Relaxed structures: Si0.9375Sn0.0625/Si0.96875Ge0.03125 on Si(001)

Each layer is strained to the substrate's lattice, and an alloy is one quasirandom cell.

A superlattice of the two layers (GeSi93Sn2), relaxed in r2SCAN:
96
Lattice="7.682 0 0 0 7.682 0 0 0 32.9698" pbc="T T T"
Si 3.855 3.846 0.7
Si 7.666 3.842 0.711
Si 3.842 7.675 0.721
Si 7.679 7.679 0.732
Si 1.925 3.846 2.033
Si 5.754 3.846 2.094
Si 1.925 7.675 2.091
Si 5.755 7.675 2.099
Si 1.934 1.951 3.406
Si 1.921 5.727 3.431
Si 5.746 1.921 3.454
Si 5.758 5.759 3.478
Si 0.021 1.944 4.758
Si 3.817 1.943 4.82
Si 0.02 5.734 4.82
Si 3.816 5.735 4.827
Si 0.111 0.03 6.083
Si 3.721 0 6.133
Si 0.002 3.803 6.195
Si 3.838 3.837 6.242
Si 1.891 0.029 7.579
Sn 5.779 0.026 7.597
Si 1.897 3.817 7.59
Si 5.785 3.805 7.599
Si 1.805 5.765 8.894
Si 1.915 1.926 9.011
Si 5.888 5.635 9.012
Si 5.759 2.037 9.129
Si 0.024 1.944 10.433
Si 3.812 1.95 10.444
Si 0.036 5.738 10.424
Sn 3.815 5.744 10.428
Si 0.005 0.003 11.781
Si 0.039 3.839 11.828
Si 3.841 0.12 11.891
Si 3.81 3.73 11.941
Si 1.898 0.025 13.204
Si 5.789 0.025 13.196
Si 5.789 3.821 13.202
Si 1.897 3.82 13.266
Si 5.765 5.764 14.545
Si 1.889 1.907 14.618
Si 5.796 1.922 14.591
Si 1.92 5.777 14.57
Si 3.85 1.917 15.931
Si 3.849 5.767 15.924
Si 7.676 5.768 15.93
Si 7.676 1.917 15.991
Si 3.844 3.844 17.292
Si 7.681 3.856 17.315
Si 3.851 7.681 17.299
Si 7.674 7.669 17.322
Si 1.927 3.848 18.667
Si 5.757 3.848 18.672
Si 1.927 7.677 18.659
Si 5.757 7.677 18.683
Si 1.923 1.916 20.021
Si 5.761 1.923 20.035
Si 1.927 5.768 20.031
Si 5.756 5.76 20.046
Si 0.006 1.917 21.391
Si 3.836 1.917 21.395
Si 0.006 5.766 21.395
Si 3.836 5.766 21.406
Si 0.026 3.841 22.745
Si 3.816 3.839 22.75
Si 0.001 0.001 22.766
Si 3.84 0.003 22.771
Si 1.92 0.001 24.133
Si 5.763 0.001 24.135
Si 1.92 3.84 24.132
Ge 5.763 3.84 24.133
Si 1.92 1.921 25.498
Si 5.762 1.896 25.521
Si 1.92 5.762 25.496
Si 5.762 5.786 25.52
Si 0.006 1.917 26.87
Si 3.835 1.917 26.87
Si 0.006 5.765 26.87
Si 3.835 5.765 26.87
Si 0.008 0 28.235
Si 3.832 0 28.236
Si 0.001 3.84 28.231
Si 3.84 3.841 28.232
Si 1.919 0.001 29.607
Si 5.762 0.001 29.585
Si 1.919 3.84 29.599
Si 5.762 3.84 29.594
Si 5.764 5.767 30.949
Si 1.919 1.921 30.969
Si 5.762 1.914 30.954
Si 1.918 5.76 30.964
Si 3.847 1.915 32.324
Si 7.675 1.915 32.328
Si 3.847 5.765 32.314
Si 7.675 5.765 32.324
